Relaxed surfaces of AlLaLi2Se4 (I-42m)

Miller indices refer to the conventional cell with roughly a = 6.8 Å, c = 7.8 Å. A slab's termination, or an adsorbate's site, needn't be the most stable one. Unless it was free, the lattice is the bulk crystal's, which may come from another functional.

A (100) slab (3 Al, 3 La, 6 Li and 12 Se atoms), relaxed in r2SCAN:
24
Lattice="6.8964 0 0 0 7.7246 0 0 0 25.3245" pbc="T T F"
Se 5.868 1.75 7.673
Se 1.028 5.975 7.673
Al 0 0 8.89
Li 4 1.44 9.291
Li 2.896 6.285 9.291
La 0 3.862 9.414
Se 1.59 1.165 10.35
Se 5.306 6.559 10.35
Se 4.901 2.503 11.379
Se 1.995 5.221 11.379
La 3.448 0 12.662
Li 0 1.739 12.662
Al 3.448 3.862 12.662
Li 0 5.986 12.662
Se 1.995 2.503 13.945
Se 4.901 5.221 13.945
Se 5.306 1.165 14.975
Se 1.59 6.559 14.975
La 0 3.862 15.91
Li 2.896 1.44 16.034
Li 4 6.285 16.034
Al 0 0 16.435
Se 1.028 1.75 17.651
Se 5.868 5.975 17.651

A (110) slab (3 Al, 3 La, 6 Li and 12 Se atoms), relaxed in r2SCAN:
24
Lattice="6.2207 0 0 -1.4247 6.0554 0 0 0 30.2694" pbc="T T F"
Se 1.419 1.64 8.328
Li 0.205 3.71 8.385
Al 2.336 2.866 10.15
Se 4.705 2.986 10.135
Se 1.629 5.149 10.066
La 6.11 0.128 10.379
Se 1.563 1.937 12.236
Li 1.532 5.862 12.617
Li 5.443 3.057 12.654
Se 3.868 5.005 13.174
Se 5.456 2.271 15.135
La 2.351 2.975 15.135
Se 0.86 5.814 15.135
Al 4.71 6.047 15.135
Se 3.868 5.005 17.096
Li 5.443 3.057 17.615
Li 1.532 5.862 17.652
Se 1.563 1.937 18.033
La 6.11 0.128 19.891
Al 2.336 2.866 20.12
Se 4.705 2.986 20.134
Se 1.629 5.149 20.204
Se 1.419 1.64 21.941
Li 0.205 3.71 21.885

A (101) slab (6 Al, 6 La, 12 Li and 24 Se atoms), relaxed in r2SCAN:
48
Lattice="6.8964 0 0 0 10.3552 0 0 0 31.0734" pbc="T T F"
Se 4.423 9.099 7.773
Li 2.315 0.131 7.943
Se 0.378 1.829 7.949
Al 6.17 10.274 8.721
Li 0.137 6.486 9.147
Se 1.019 8.745 9.298
Se 4.985 5.23 9.623
La 3.764 7.863 10.4
La 6.876 3.173 10.501
Se 5.269 0.593 11.026
Se 1.679 5.591 11.007
Li 3.722 4.275 11.64
Li 0.323 9.346 11.633
Se 2.337 2.455 12.772
Al 3.726 0.558 12.935
Se 5.791 7.693 12.864
Al 0.284 5.782 12.952
Se 2.362 8.995 13.049
Se 5.734 3.897 13.245
Li 0.285 1.993 14.217
Li 3.747 7.215 14.296
Se 1.704 5.821 14.848
Se 5.113 0.631 14.863
La 3.703 3.459 15.54
La 0.255 8.65 15.533
Se 1.664 1.123 16.211
Se 5.153 6.289 16.226
Li 0.299 4.894 16.778
Li 3.733 10.116 16.856
Se 2.286 8.213 17.828
Se 5.811 3.114 18.024
Al 0.278 1.196 18.138
Al 3.732 6.327 18.122
Se 2.343 4.416 18.21
Se 5.785 9.654 18.301
Li 3.772 2.763 19.44
Li 0.273 7.834 19.434
Se 1.82 1.161 20.047
Se 5.127 6.519 20.066
La 3.428 8.936 20.572
La 0.316 4.246 20.674
Se 1.537 6.879 21.451
Se 4.467 3.364 21.775
Li 3.585 5.623 21.927
Al 2.722 1.836 22.352
Li 5.763 1.624 23.13
Se 3.827 10.28 23.124
Se 0.974 3.01 23.301
